Relaxed point defects in Ta5NbC6 (C2/m)

Each is one defect in a periodic cell, named by the atoms that it adds and removes. Nearby atoms may have rearranged, and its site needn't be the most stable one. Unless it was free, the lattice is the bulk crystal's, which may come from another functional.

One C vacancy (C35Nb6Ta30), relaxed in r2SCAN:
71
Lattice="0 9.4723 0 8.2041 -4.7362 0.0049 3.6566 0 -10.3123" pbc="T T T"
Ta 6.372 -1.546 -10.305
Ta 9.122 -0.025 -10.293
Ta 9.122 3.185 -10.294
Ta 6.376 4.721 -10.303
Ta 3.672 6.296 -10.295
C 10.037 -1.597 -9.025
C 7.308 0.005 -9.033
C 10.026 1.593 -9.018
C 7.286 3.139 -9.032
C 4.582 4.726 -9.031
C 10.056 4.742 -9.027
C 7.297 6.33 -9.038
C 4.559 7.888 -9.032
Ta 10.895 -3.155 -7.689
Ta 8.219 -1.556 -7.747
Nb 5.497 -0.034 -7.695
Ta 8.182 1.572 -7.737
Ta 5.501 3.21 -7.689
Nb 2.762 4.725 -7.738
Nb 8.216 4.709 -7.744
Ta 5.463 6.312 -7.748
Ta 2.761 7.923 -7.741
C 9.133 -3.145 -6.447
C 6.392 -1.586 -6.449
C 3.636 0.003 -6.44
C 9.111 0.004 -6.437
C 6.392 1.595 -6.446
C 3.658 3.144 -6.438
C 9.134 3.139 -6.437
C 6.372 4.736 -6.445
C 3.652 6.33 -6.436
Ta 4.557 -1.555 -5.164
Ta 1.844 0.005 -5.15
Ta 7.287 0.021 -5.159
Ta 4.571 1.564 -5.201
Ta 10.019 1.571 -5.168
Ta 1.84 3.17 -5.15
Ta 7.285 3.156 -5.157
Ta 4.558 4.719 -5.16
Ta 7.298 6.304 -5.149
C 8.203 -1.598 -3.884
C 5.485 0.005 -3.863
C 2.731 1.594 -3.875
C 8.201 1.589 -3.858
C 5.465 3.138 -3.862
C 2.752 4.744 -3.875
C 8.226 4.741 -3.884
C 5.465 6.329 -3.886
C 2.732 7.875 -3.875
Ta 6.398 -1.591 -2.571
Nb 3.634 0.001 -2.581
Ta 6.381 1.576 -2.572
Ta 3.637 3.16 -2.583
Nb 0.92 4.711 -2.567
Nb 6.398 4.761 -2.566
Ta 3.663 6.31 -2.566
Ta 0.918 7.908 -2.578
Ta 0.904 1.569 -2.539
C 7.306 -3.141 -1.262
C 4.563 -1.598 -1.276
C 1.81 0 -1.279
C 7.282 -0.004 -1.265
C 4.564 1.59 -1.267
C 1.832 3.138 -1.274
C 7.303 3.144 -1.266
C 4.54 4.739 -1.273
C 1.84 6.329 -1.282
Ta 5.495 -3.172 0.003
Ta 8.178 -1.532 -0.035
Ta 2.794 1.574 -0.047
Ta 8.178 4.684 -0.045
